Relaxed structures from a DFT study of the fcc Cu(111) / CsCl-type OsSi(110) junction

They can include metastable forms and reference structures, such as a clean host or a free molecule. Learned potentials proposed many of the starting structures, and made any amorphous part.

The stack (89 Cu, 40 Os and 40 Si atoms), relaxed in r2SCAN under constraints:
169
Lattice="5.071 0 0 -1.4796 19.4424 0 0 0 32" pbc="T T F"
Cu 0.048 1.341 6.5
Cu 2.584 1.341 6.5
Cu 1.293 3.501 6.5
Cu 3.828 3.501 6.5
Cu 0.001 5.661 6.5
Cu 2.537 5.661 6.5
Cu 1.246 7.821 6.5
Cu 3.781 7.821 6.5
Cu -0.046 9.982 6.5
Cu 2.49 9.982 6.5
Cu 1.198 12.142 6.5
Cu 3.734 12.142 6.5
Cu -0.093 14.302 6.5
Cu 2.443 14.302 6.5
Cu 1.151 16.463 6.5
Cu 3.687 16.463 6.5
Cu -0.14 18.623 6.5
Cu 2.396 18.623 6.5
Cu 1.311 0.64 8.572
Cu 3.847 0.64 8.572
Cu 0.02 2.801 8.572
Cu 2.555 2.801 8.572
Cu 1.264 4.961 8.572
Cu 3.8 4.961 8.572
Cu -0.027 7.121 8.572
Cu 2.508 7.121 8.572
Cu 1.217 9.282 8.572
Cu 3.753 9.282 8.572
Cu -0.074 11.442 8.572
Cu 2.461 11.442 8.572
Cu 1.17 13.602 8.572
Cu 3.705 13.602 8.572
Cu -0.121 15.762 8.572
Cu 2.414 15.762 8.572
Cu 1.123 17.923 8.572
Cu 3.658 17.923 8.572
Cu -0.03 4.261 10.647
Cu 1.222 6.426 10.636
Cu 3.761 6.427 10.637
Cu -0.064 8.59 10.638
Cu 2.469 8.587 10.636
Cu 1.188 10.741 10.646
Cu 3.723 10.744 10.64
Cu -0.083 12.896 10.614
Cu 2.455 12.894 10.631
Cu 1.185 15.058 10.59
Cu 3.721 15.069 10.638
Cu -0.124 17.225 10.649
Cu 2.425 17.225 10.624
Cu -1.459 19.393 10.641
Cu 1.083 19.389 10.641
Cu 1.248 2.107 10.657
Cu 3.792 2.101 10.651
Cu 2.505 4.263 10.652
Cu 0.001 14.364 12.646
Cu 1.198 16.471 12.639
Cu 2.454 1.394 12.724
Cu 3.744 3.548 12.724
Cu 1.205 3.561 12.749
Cu -0.055 5.733 12.711
Cu 2.478 5.737 12.708
Cu 1.182 7.912 12.718
Cu 3.724 7.911 12.7
Cu -0.09 10.071 12.725
Cu 2.449 10.068 12.735
Cu 1.205 12.213 12.708
Cu 3.759 12.226 12.714
Cu 2.504 14.356 12.668
Cu 2.295 18.644 12.706
Cu -0.237 18.679 12.705
Cu -0.074 1.374 12.761
Cu 3.757 16.494 12.794
Cu 2.424 7.233 14.745
Cu 3.933 13.88 14.676
Cu 2.373 15.762 14.737
Cu 0.647 17.589 14.694
Cu 3.56 0.563 14.771
Cu -0.064 2.798 14.821
Cu 2.47 2.79 14.824
Cu 1.242 5.041 14.797
Cu 3.767 4.99 14.761
Cu -0.123 7.188 14.787
Cu 1.146 9.399 14.828
Cu 3.677 9.411 14.786
Cu -0.038 11.613 14.815
Cu 2.55 11.609 14.789
Cu 1.309 13.699 14.772
Cu 3.271 17.892 14.836
Cu 1.076 0.522 14.867
Si 2.174 1.309 16.907
Si 3.834 3.692 16.904
Si 0.472 6.115 16.931
Si 2.192 8.544 16.907
Si 3.842 10.956 16.896
Si 0.414 13.389 16.925
Os -0.293 15.873 16.874
Os 4.701 1.255 17.035
Os 1.31 3.667 17.04
Os 3.009 6.106 17.013
Os -0.361 8.572 17.029
Os 1.302 11.011 17.027
Os 2.987 13.435 16.983
Si 2.232 15.872 17.023
Si -0.984 18.33 16.966
Os 1.506 18.312 16.989
Si 3.924 14.65 18.933
Si 0.577 17.061 18.937
Si 3.801 0.064 19.001
Si 0.44 2.486 19.008
Os 2.986 2.48 19.047
Si 2.152 4.915 18.99
Os 4.69 4.916 19.038
Os 1.328 7.342 19.03
Si 3.858 7.338 18.979
Si 0.493 9.773 18.995
Os 3.022 9.779 19.03
Os -0.361 12.225 19.029
Si 2.191 12.206 18.986
Os 1.355 14.656 19.01
Os 3.138 17.058 19.011
Os 1.277 0.043 19.051
Si 2.121 1.27 21.091
Os 4.655 1.266 21.097
Os 1.291 3.699 21.096
Si 3.828 3.702 21.085
Si 0.467 6.131 21.078
Os 3.002 6.131 21.095
Os -0.358 8.562 21.09
Si 2.177 8.561 21.078
Os 1.343 10.996 21.085
Si 3.878 10.993 21.08
Si 0.515 13.424 21.081
Os 3.047 13.432 21.081
Os -0.283 15.854 21.086
Si 2.253 15.851 21.079
Si -1.074 18.281 21.09
Os 1.467 18.271 21.087
Os 1.243 0.055 23.143
Si 3.779 0.055 23.143
Si 0.424 2.485 23.143
Os 2.96 2.485 23.143
Si 2.141 4.916 23.143
Os 4.677 4.916 23.143
Os 1.322 7.346 23.143
Si 3.858 7.346 23.143
Si 0.503 9.776 23.143
Os 3.039 9.776 23.143
Os -0.315 12.207 23.143
Si 2.22 12.207 23.143
Os 1.401 14.637 23.143
Si 3.937 14.637 23.143
Si 0.582 17.067 23.143
Os 3.118 17.067 23.143
Si 2.102 1.27 25.213
Os 4.637 1.27 25.213
Os 1.283 3.701 25.213
Si 3.818 3.701 25.213
Si 0.464 6.131 25.213
Os 2.999 6.131 25.213
Os -0.355 8.561 25.213
Si 2.181 8.561 25.213
Os 1.362 10.991 25.213
Si 3.897 10.991 25.213
Si 0.543 13.422 25.213
Os 3.078 13.422 25.213
Os -0.276 15.852 25.213
Si 2.26 15.852 25.213
Si -1.095 18.282 25.213
Os 1.441 18.282 25.213

The stack (87 Cu, 40 Os and 40 Si atoms), relaxed in r2SCAN under constraints:
167
Lattice="5.071 0 0 -1.4796 19.4424 0 0 0 32" pbc="T T F"
Cu 0.048 1.341 6.5
Cu 2.584 1.341 6.5
Cu 1.293 3.501 6.5
Cu 3.828 3.501 6.5
Cu 0.001 5.661 6.5
Cu 2.537 5.661 6.5
Cu 1.246 7.821 6.5
Cu 3.781 7.821 6.5
Cu -0.046 9.982 6.5
Cu 2.49 9.982 6.5
Cu 1.198 12.142 6.5
Cu 3.734 12.142 6.5
Cu -0.093 14.302 6.5
Cu 2.443 14.302 6.5
Cu 1.151 16.463 6.5
Cu 3.687 16.463 6.5
Cu -0.14 18.623 6.5
Cu 2.396 18.623 6.5
Cu 1.311 0.64 8.572
Cu 3.847 0.64 8.572
Cu 0.02 2.801 8.572
Cu 2.555 2.801 8.572
Cu 1.264 4.961 8.572
Cu 3.8 4.961 8.572
Cu -0.027 7.121 8.572
Cu 2.508 7.121 8.572
Cu 1.217 9.282 8.572
Cu 3.753 9.282 8.572
Cu -0.074 11.442 8.572
Cu 2.461 11.442 8.572
Cu 1.17 13.602 8.572
Cu 3.705 13.602 8.572
Cu -0.121 15.762 8.572
Cu 2.414 15.762 8.572
Cu 1.123 17.923 8.572
Cu 3.658 17.923 8.572
Cu 1.274 2.104 10.608
Cu 3.806 2.097 10.624
Cu 2.54 4.251 10.635
Cu 1.269 6.413 10.648
Cu 3.797 6.406 10.628
Cu -0.048 8.587 10.634
Cu 2.494 8.589 10.63
Cu 3.719 10.747 10.646
Cu -0.106 12.913 10.643
Cu 2.426 12.915 10.64
Cu 1.138 15.078 10.644
Cu 3.672 15.082 10.632
Cu -0.162 17.229 10.639
Cu -1.462 19.384 10.614
Cu 1.067 19.385 10.616
Cu 0.003 4.251 10.653
Cu 1.173 10.756 10.657
Cu 2.363 17.23 10.65
Cu 0.018 1.405 12.661
Cu 2.505 1.392 12.673
Cu 1.319 3.511 12.72
Cu 3.829 3.492 12.742
Cu 2.607 5.64 12.741
Cu 0.062 5.682 12.732
Cu 3.765 7.815 12.674
Cu 1.239 7.872 12.687
Cu -0.12 10.017 12.748
Cu 2.407 10.048 12.714
Cu 3.687 12.22 12.698
Cu 1.161 12.254 12.744
Cu -0.136 14.431 12.697
Cu 2.417 14.433 12.699
Cu 3.59 16.599 12.719
Cu -0.241 18.714 12.696
Cu 2.295 18.746 12.697
Cu 1.088 16.576 12.781
Cu 3.791 1.225 14.708
Cu 0.078 4.138 14.709
Cu 1.521 6.548 14.719
Cu 3.512 9.09 14.703
Cu -0.093 11.472 14.745
Cu 3.719 13.695 14.721
Cu -0.323 15.977 14.747
Cu 1.218 1.599 14.847
Cu 4.085 6.501 14.816
Cu 2.444 11.441 14.807
Cu 1.2 13.874 14.753
Cu 0.952 18.251 14.765
Cu 3.458 18.299 14.765
Cu 2.635 4.033 14.877
Cu 0.986 9.087 14.852
Si 0.141 0.334 16.783
Si 3.617 5.19 16.836
Si 0.227 7.606 16.767
Si 3.706 12.456 16.823
Si 0.324 14.913 16.819
Si 2.067 17.322 16.788
Os 2.658 0.38 16.904
Si 1.891 2.769 16.86
Os 4.422 2.767 16.862
Os 1.088 5.165 16.913
Os 2.766 7.618 16.87
Os -0.542 10.016 16.932
Si 2.004 10.047 16.852
Os 1.18 12.417 16.94
Os 2.846 14.904 16.874
Os -0.487 17.388 16.918
Os 1.008 1.556 18.94
Si 3.564 1.553 18.875
Si 0.202 3.967 18.882
Os 2.757 3.973 18.937
Si 1.926 6.419 18.876
Os 4.46 6.417 18.915
Os 1.124 8.836 18.948
Si 3.638 8.824 18.887
Si 0.296 11.262 18.911
Os -0.518 13.715 18.909
Si 2.02 13.714 18.865
Os 1.186 16.131 18.928
Si 3.713 16.133 18.86
Si 0.367 18.567 18.891
Os 2.882 18.565 18.917
Os 2.858 11.27 18.957
Si 0.162 0.333 20.978
Os 2.701 0.336 20.989
Si 1.884 2.761 20.981
Os 4.42 2.765 20.998
Os 1.069 5.195 20.98
Si 3.609 5.195 20.983
Si 0.256 7.623 20.984
Os 2.796 7.616 20.993
Os -0.559 10.048 21.004
Si 1.975 10.049 20.98
Os 1.147 12.489 20.985
Si 3.69 12.488 20.983
Si 0.334 14.92 20.971
Os 2.871 14.912 20.985
Os -0.494 17.349 20.983
Si 2.044 17.347 20.971
Os 1.031 1.548 23.041
Si 3.567 1.548 23.041
Si 0.212 3.978 23.041
Os 2.748 3.978 23.041
Si 1.929 6.409 23.041
Os 4.464 6.409 23.041
Os 1.11 8.839 23.041
Si 3.646 8.839 23.041
Si 0.291 11.269 23.041
Os 2.827 11.269 23.041
Os -0.528 13.7 23.041
Si 2.008 13.7 23.041
Os 1.189 16.13 23.041
Si 3.725 16.13 23.041
Si 0.37 18.56 23.041
Os 2.906 18.56 23.041
Si 0.173 0.333 25.111
Os 2.708 0.333 25.111
Si 1.889 2.763 25.111
Os 4.425 2.763 25.111
Os 1.071 5.193 25.111
Si 3.606 5.193 25.111
Si 0.252 7.624 25.111
Os 2.787 7.624 25.111
Os -0.567 10.054 25.111
Si 1.968 10.054 25.111
Os 1.15 12.484 25.111
Si 3.685 12.484 25.111
Si 0.331 14.915 25.111
Os 2.866 14.915 25.111
Os -0.488 17.345 25.111
Si 2.047 17.345 25.111

One of the parted halves (90 Cu atoms), relaxed in r2SCAN with the first 36 atoms held:
90
Lattice="5.071 0 0 -1.4796 19.4424 0 0 0 32" pbc="T T F"
Cu 0.048 1.341 6.5
Cu 2.584 1.341 6.5
Cu 1.293 3.501 6.5
Cu 3.828 3.501 6.5
Cu 0.001 5.661 6.5
Cu 2.537 5.661 6.5
Cu 1.246 7.821 6.5
Cu 3.781 7.821 6.5
Cu -0.046 9.982 6.5
Cu 2.49 9.982 6.5
Cu 1.198 12.142 6.5
Cu 3.734 12.142 6.5
Cu -0.093 14.302 6.5
Cu 2.443 14.302 6.5
Cu 1.151 16.463 6.5
Cu 3.687 16.463 6.5
Cu -0.14 18.623 6.5
Cu 2.396 18.623 6.5
Cu 1.311 0.64 8.572
Cu 3.847 0.64 8.572
Cu 0.02 2.801 8.572
Cu 2.555 2.801 8.572
Cu 1.264 4.961 8.572
Cu 3.8 4.961 8.572
Cu -0.027 7.121 8.572
Cu 2.508 7.121 8.572
Cu 1.217 9.282 8.572
Cu 3.753 9.282 8.572
Cu -0.074 11.442 8.572
Cu 2.461 11.442 8.572
Cu 1.17 13.602 8.572
Cu 3.705 13.602 8.572
Cu -0.121 15.762 8.572
Cu 2.414 15.762 8.572
Cu 1.123 17.923 8.572
Cu 3.658 17.923 8.572
Cu 1.282 2.106 10.637
Cu 3.816 2.106 10.637
Cu -0.01 4.266 10.637
Cu 2.526 4.266 10.637
Cu 1.235 6.426 10.637
Cu 3.77 6.427 10.637
Cu -0.057 8.587 10.638
Cu 2.479 8.586 10.637
Cu 1.187 10.747 10.637
Cu 3.723 10.747 10.637
Cu -0.104 12.907 10.637
Cu 2.431 12.907 10.637
Cu 1.14 15.067 10.638
Cu 3.676 15.067 10.637
Cu -0.152 17.228 10.637
Cu 2.384 17.228 10.637
Cu -1.442 19.388 10.637
Cu 1.093 19.388 10.637
Cu 0.007 1.411 12.703
Cu 2.543 1.411 12.703
Cu 1.252 3.571 12.703
Cu 3.788 3.571 12.703
Cu -0.039 5.732 12.703
Cu 2.496 5.732 12.703
Cu 1.205 7.892 12.703
Cu 3.741 7.892 12.703
Cu -0.086 10.052 12.703
Cu 2.449 10.052 12.703
Cu 1.158 12.212 12.703
Cu 3.693 12.213 12.704
Cu -0.134 14.373 12.703
Cu 2.402 14.372 12.703
Cu 1.11 16.533 12.703
Cu 3.646 16.533 12.703
Cu -0.181 18.693 12.703
Cu 2.354 18.693 12.703
Cu 1.27 0.709 14.754
Cu 3.805 0.709 14.754
Cu -0.021 2.869 14.754
Cu 2.514 2.869 14.754
Cu 1.223 5.029 14.754
Cu 3.758 5.029 14.754
Cu -0.068 7.19 14.754
Cu 2.467 7.19 14.754
Cu 1.175 9.35 14.754
Cu 3.712 9.35 14.754
Cu -0.116 11.51 14.754
Cu 2.42 11.511 14.754
Cu 1.129 13.67 14.754
Cu 3.664 13.671 14.755
Cu -0.163 15.831 14.754
Cu 2.372 15.831 14.754
Cu 1.082 17.991 14.754
Cu 3.617 17.991 14.754

One of the parted halves (40 Os and 40 Si atoms), relaxed in r2SCAN with the first 32 atoms held:
80
Lattice="5.071 0 0 -1.4796 19.4424 0 0 0 32" pbc="T T F"
Os 1.407 0.724 23.202
Si 3.942 0.724 23.202
Si 0.588 3.154 23.202
Os 3.124 3.154 23.202
Os -0.231 5.585 23.202
Si 2.305 5.585 23.202
Os 1.486 8.015 23.202
Si 4.021 8.015 23.202
Si 0.667 10.445 23.202
Os 3.203 10.445 23.202
Os -0.152 12.876 23.202
Si 2.384 12.876 23.202
Si -0.971 15.306 23.202
Os 1.565 15.306 23.202
Si 0.746 17.736 23.202
Os 3.282 17.736 23.202
Si 2.265 1.939 25.272
Os 4.801 1.939 25.272
Os 1.446 4.369 25.272
Si 3.982 4.369 25.272
Si 0.627 6.8 25.272
Os 3.163 6.8 25.272
Os -0.191 9.23 25.272
Si 2.344 9.23 25.272
Os 1.525 11.66 25.272
Si 4.061 11.66 25.272
Si 0.707 14.091 25.272
Os 3.242 14.091 25.272
Os -0.112 16.521 25.272
Si 2.423 16.521 25.272
Si -0.931 18.951 25.272
Os 1.604 18.951 25.272
Si 2.264 1.942 16.946
Si 3.979 4.371 16.947
Si 0.627 6.804 16.947
Si 2.344 9.233 16.946
Si 4.06 11.663 16.947
Si 0.707 14.094 16.947
Si 2.422 16.524 16.946
Si -0.933 18.953 16.946
Os 4.801 1.94 17.085
Os 1.443 4.373 17.086
Os 3.163 6.802 17.086
Os -0.191 9.233 17.086
Os 1.524 11.664 17.086
Os 3.243 14.093 17.086
Os -0.114 16.523 17.086
Os 1.602 18.955 17.086
Si 3.941 0.726 19.025
Si 0.587 3.157 19.025
Si 2.304 5.587 19.025
Si 4.021 8.017 19.026
Si 0.667 10.448 19.026
Si 2.383 12.878 19.026
Si -0.971 15.308 19.026
Si 0.745 17.739 19.025
Os 1.406 0.727 19.114
Os 3.123 3.157 19.112
Os -0.232 5.588 19.115
Os 1.486 8.017 19.114
Os 3.202 10.448 19.113
Os -0.152 12.878 19.114
Os 1.565 15.308 19.113
Os 3.28 17.739 19.113
Si 2.264 1.94 21.132
Si 3.981 4.371 21.132
Si 0.627 6.801 21.132
Si 2.344 9.232 21.133
Si 4.061 11.662 21.132
Si 0.706 14.093 21.132
Si 2.423 16.523 21.132
Si -0.932 18.953 21.132
Os 4.799 1.941 21.151
Os 1.446 4.37 21.152
Os 3.162 6.801 21.152
Os -0.192 9.232 21.152
Os 1.525 11.662 21.152
Os 3.242 14.093 21.152
Os -0.113 16.523 21.151
Os 1.604 18.952 21.152
